Relaxed surfaces of ZnCO3 (R-3c)

Miller indices refer to the conventional cell with roughly a = 4.6 Å, c = 14.8 Å. A slab's termination, or an adsorbate's site, needn't be the most stable one. Unless it was free, the lattice is the bulk crystal's, which may come from another functional.

A (10-14) slab (8 C, 24 O and 8 Zn atoms), relaxed in r2SCAN+rVV10:
40
Lattice="4.6419 0 0 0 7.2972 0 0 0 23.6342" pbc="T T F"
O 0.728 3 6.992
O 3.913 6.648 6.992
O 1.233 0.211 7.611
O 3.409 3.86 7.611
C 4.576 0.193 7.653
C 0.066 3.841 7.653
Zn 2.277 2.055 7.839
Zn 2.365 5.703 7.839
O 3.973 1.073 8.422
O 0.669 4.722 8.422
O 1.658 2.379 9.753
O 2.984 6.028 9.753
Zn 4.612 1.359 10.411
O 3.601 3.204 10.442
Zn 0.029 5.007 10.411
O 1.041 6.852 10.442
C 2.317 3.211 10.481
C 2.325 6.859 10.481
O 2.952 0.393 11.226
O 1.69 4.042 11.226
O 0.631 1.694 12.408
O 4.011 5.343 12.408
Zn 2.292 0.729 13.223
C 0.004 2.525 13.153
O 3.362 2.532 13.192
Zn 2.35 4.377 13.223
O 1.28 6.181 13.192
C 4.638 6.174 13.153
O 0.663 3.357 13.882
O 3.978 7.006 13.882
O 1.652 1.014 15.213
O 2.99 4.663 15.213
Zn 4.598 0.033 15.796
Zn 0.044 3.681 15.796
C 2.255 1.894 15.981
O 3.554 1.876 16.023
O 1.088 5.524 16.023
C 2.387 5.543 15.981
O 1.593 2.736 16.642
O 3.049 6.385 16.642

A (0001) slab (12 C, 36 O and 12 Zn atoms), relaxed in r2SCAN+rVV10:
60
Lattice="4.6419 0 0 0 8.04 0 0 0 28.7951" pbc="T T F"
Zn 4.592 8.024 7.772
O 2.747 7.778 7.871
O 0.983 6.473 8.049
O 0.813 1.589 8.084
C 2.286 6.567 8.08
O 3.422 2.505 8.192
C 0.029 2.676 8.212
O 0.633 3.758 8.326
O 2.993 5.579 8.279
Zn 4.624 5.231 9.432
Zn 2.32 1.481 9.453
O 4.016 6.932 10.625
C 0.024 8.039 10.644
O 1.314 8.034 10.596
O 4.029 1.116 10.656
C 2.3 4.027 10.737
O 3.582 4.011 10.745
O 1.661 5.137 10.726
O 1.656 2.913 10.753
Zn 2.335 6.701 11.894
Zn 4.628 2.685 11.95
O 2.965 0.218 13.14
O 0.645 6.487 13.145
O 1.034 1.325 13.151
C 2.318 1.329 13.156
O 2.961 2.44 13.177
O 0.642 4.258 13.181
C 0.003 5.372 13.164
O 3.36 5.374 13.167
Zn 0 0 14.398
Zn 2.321 4.02 14.398
O 3.997 1.553 15.65
O 1.282 2.666 15.628
C 4.639 2.668 15.631
O 4 3.782 15.614
O 1.681 5.6 15.618
C 2.324 6.712 15.639
O 3.608 6.715 15.645
O 1.677 7.822 15.655
Zn 0.014 5.355 16.845
Zn 2.307 1.339 16.901
O 1.06 4.029 18.05
O 2.986 5.127 18.042
O 2.981 2.903 18.069
C 2.342 4.013 18.058
O 0.613 6.924 18.139
O 3.328 0.006 18.199
C 4.618 0.001 18.151
O 0.626 1.108 18.17
Zn 2.322 6.559 19.342
Zn 0.018 2.809 19.364
O 1.649 2.461 20.516
O 4.009 4.282 20.469
C 4.613 5.365 20.583
O 1.22 5.535 20.603
C 2.356 1.473 20.715
O 3.659 1.567 20.746
O 3.829 6.451 20.711
O 1.895 0.262 20.924
Zn 0.05 0.016 21.023

A (10-14) slab (12 C, 36 O and 12 Zn atoms), relaxed in r2SCAN+rVV10 with the first 20 atoms held:
60
Lattice="4.6419 0 0 0 7.2972 0 0 0 29.09" pbc="T T F"
O 0.643 1.702 12.426
O 3.999 5.351 12.426
Zn 2.321 0.696 13.181
C 0 2.52 13.181
O 3.357 2.52 13.181
Zn 2.321 4.344 13.181
C 0 6.169 13.181
O 1.285 6.169 13.181
O 0.643 3.338 13.936
O 3.999 6.986 13.936
O 1.678 1.007 15.154
O 2.964 4.655 15.154
Zn 0 0 15.909
C 2.321 1.824 15.909
O 3.606 1.824 15.909
Zn 0 3.649 15.909
O 1.036 5.473 15.909
C 2.321 5.473 15.909
O 1.678 2.642 16.664
O 2.964 6.29 16.664
O 0.73 3.006 6.991
O 3.912 6.654 6.991
O 1.234 0.213 7.608
O 3.408 3.862 7.608
C 4.576 0.197 7.653
C 0.066 3.846 7.653
Zn 2.279 2.055 7.83
Zn 2.363 5.704 7.83
O 3.976 1.076 8.424
O 0.666 4.725 8.424
O 1.66 2.374 9.746
O 2.982 6.022 9.746
Zn 4.62 1.366 10.424
O 3.599 3.208 10.439
Zn 0.022 5.015 10.424
O 1.043 6.856 10.439
C 2.316 3.208 10.471
C 2.326 6.857 10.471
O 2.961 0.389 11.215
O 1.681 4.038 11.215
O 0.64 0.307 17.875
O 4.002 3.955 17.875
C 0.005 1.136 18.619
C 4.637 4.785 18.619
O 3.364 1.137 18.651
Zn 2.343 2.978 18.665
O 1.278 4.785 18.651
Zn 2.299 6.627 18.665
O 0.661 1.971 19.344
O 3.981 5.619 19.344
O 2.987 3.268 20.666
O 1.655 6.917 20.666
Zn 0.042 2.289 21.26
Zn 4.6 5.938 21.26
C 2.255 0.498 21.437
C 2.387 4.147 21.437
O 3.555 0.482 21.482
O 1.087 4.131 21.482
O 1.591 1.339 22.099
O 3.051 4.987 22.099
